Relaxed point defects in Zr4AlN2 (P63/mmc)

Each is one defect in a periodic cell, named by the atoms that it adds and removes. Nearby atoms may have rearranged, and its site needn't be the most stable one. Unless it was free, the lattice is the bulk crystal's, which may come from another functional.

One N vacancy (Al14N27Zr56, net moment 2.4 μB), relaxed in r2SCAN:
97
Lattice="-8.1596 -2.8266 0 6.5277 -5.6531 0 0 0 24.9084" pbc="T T T"
Zr -1.626 -6.538 1.309
Zr -6.481 -3.803 1.309
Zr -1.685 -0.966 1.309
Zr 1.624 -6.61 1.388
Zr -3.264 -3.769 1.364
Zr -0.009 -3.754 1.388
Zr 3.281 -3.769 1.388
N 3.254 -5.652 2.637
N -3.274 -5.649 2.637
N 0.006 -5.645 2.637
N -4.887 -2.82 2.637
N -1.631 -2.837 2.637
N 1.636 -2.836 2.637
Zr 0.04 -7.514 3.914
Zr -4.913 -4.697 3.89
Zr -1.636 -4.733 3.89
Zr 1.632 -4.711 3.908
Zr 4.856 -4.687 3.914
Zr -3.243 -1.877 3.89
Zr 0 -1.931 3.914
Al -1.634 -6.611 6.229
Al 1.622 -6.613 6.225
Al -6.54 -3.759 6.229
Al -3.264 -3.769 6.217
Al -0.01 -3.752 6.225
Al 3.284 -3.768 6.225
Al -1.618 -0.937 6.229
Zr -0.001 -7.539 8.546
Zr 1.632 -4.711 8.541
Zr 4.897 -4.711 8.546
Zr -0.001 -1.883 8.546
Zr -4.896 -4.711 8.55
Zr -1.632 -4.711 8.55
Zr -3.263 -1.884 8.55
N -3.264 -5.654 9.815
N 0.001 -5.651 9.812
N 3.262 -5.653 9.812
N -4.896 -2.826 9.815
N -1.631 -2.826 9.815
N 1.633 -2.828 9.812
N 0 0 9.816
Zr -1.631 -6.595 11.092
Zr 1.632 -6.595 11.091
Zr -6.527 -3.77 11.092
Zr -3.264 -3.769 11.094
Zr 0 -3.769 11.091
Zr 3.264 -3.769 11.091
Zr -1.633 -0.942 11.092
Zr 0 -7.538 13.82
Zr -4.896 -4.711 13.819
Zr -1.632 -4.711 13.819
Zr 1.632 -4.711 13.817
Zr 4.896 -4.711 13.82
Zr -3.264 -1.885 13.819
Zr 0 -1.884 13.82
N -3.264 -5.653 15.098
N -0.001 -5.654 15.097
N 3.265 -5.654 15.097
N -4.896 -2.826 15.098
N -1.632 -2.827 15.098
N 1.632 -2.826 15.097
N 0 0 15.099
Zr -1.632 -6.595 16.369
Zr 1.632 -6.594 16.364
Zr -6.528 -3.769 16.369
Zr -3.264 -3.769 16.366
Zr 0.001 -3.77 16.364
Zr 3.263 -3.769 16.364
Zr -1.632 -0.942 16.369
Al 0.007 -7.533 18.683
Al -4.894 -4.719 18.685
Al -1.625 -4.705 18.685
Al 1.632 -4.711 18.686
Al 4.889 -4.707 18.683
Al -3.272 -1.881 18.685
Al 0 -1.893 18.683
Zr -1.63 -6.595 20.994
Zr 1.633 -6.591 21.012
Zr -6.528 -3.77 20.994
Zr -3.264 -3.769 21.007
Zr 0.003 -3.772 21.012
Zr 3.259 -3.77 21.012
Zr -1.633 -0.941 20.994
N -3.262 -5.652 22.26
N -0.004 -5.655 22.272
N 3.267 -5.656 22.272
N -4.896 -2.828 22.26
N -1.633 -2.826 22.26
N 1.632 -2.822 22.272
N 0 0 22.262
Zr -0.001 -7.543 23.537
Zr 4.901 -4.709 23.537
Zr -0.004 -1.88 23.537
Zr -4.886 -4.712 23.565
Zr -1.636 -4.702 23.565
Zr 1.632 -4.711 23.572
Zr -3.269 -1.892 23.565
